Relaxed surfaces of ScAlO3 (R3c)

Miller indices refer to the conventional cell with roughly a = 5.0 Å, c = 13.2 Å. A slab's termination, or an adsorbate's site, needn't be the most stable one. Unless it was free, the lattice is the bulk crystal's, which may come from another functional.

A (11-20) slab (14 Al, 42 O and 14 Sc atoms), relaxed in r2SCAN with the first 26 atoms held:
70
Lattice="5.2727 0 0 0.4015 7.3024 0 0 0 32.1797" pbc="T T F"
O 2.605 1.811 12.992
Al 2.677 0.027 13.556
Sc 0.505 2.095 13.556
Al 2.878 3.678 13.556
Sc 0.706 5.747 13.556
O 2.806 5.463 14.12
O 0.967 0.316 14.488
O 4.346 3.155 14.594
O 1.709 3.155 15.052
O 3.603 0.316 15.158
O 5.443 5.463 15.526
Al 0.041 0.027 16.09
Sc 3.141 2.095 16.09
Al 0.242 3.678 16.09
Sc 3.342 5.747 16.09
O 5.242 1.811 16.654
O 3.804 3.967 17.022
O 1.91 6.806 17.128
O 4.547 6.806 17.586
O 1.167 3.967 17.692
O 2.605 1.811 18.06
Al 2.677 0.027 18.624
Sc 0.505 2.095 18.624
Al 2.878 3.678 18.624
Sc 0.706 5.747 18.624
O 2.806 5.463 19.188
O 4.518 0.115 7.673
O 1.043 3.994 7.697
O 2.392 1.812 7.89
Sc 0.37 1.924 8.329
Sc 0.684 5.822 8.447
Al 2.925 0.21 8.539
Al 2.602 3.586 8.551
O 2.906 5.572 8.75
O 4.226 3.095 9.401
O 1.095 0.302 9.472
O 1.678 3.187 10.072
O 3.654 0.336 10.18
O 5.424 5.455 10.397
Sc 3.329 5.771 10.933
Al 0.068 0.043 11.032
Sc 3.118 2.119 11.037
Al 0.213 3.683 11.014
O 5.229 1.833 11.591
O 3.783 3.991 11.913
O 1.92 6.79 12.056
O 4.547 6.778 12.51
O 1.144 3.971 12.635
O 0.943 0.32 19.544
O 4.346 3.127 19.67
O 1.719 3.139 20.124
O 3.582 0.339 20.267
O 5.429 5.484 20.589
Al 0.269 3.694 21.147
Sc 3.319 5.771 21.142
Al 0.012 0.031 21.166
Sc 3.128 2.12 21.247
O 5.224 1.803 21.782
O 3.854 3.987 22
O 1.878 6.838 22.107
O 1.296 3.953 22.707
O 4.427 6.746 22.778
O 2.705 1.921 23.43
Al 3.126 3.861 23.64
Al 2.802 7.237 23.629
Sc 0.483 2.171 23.733
Sc 0.57 5.575 23.851
O 2.593 5.463 24.289
O 0.842 0.342 24.483
O 4.719 3.766 24.506
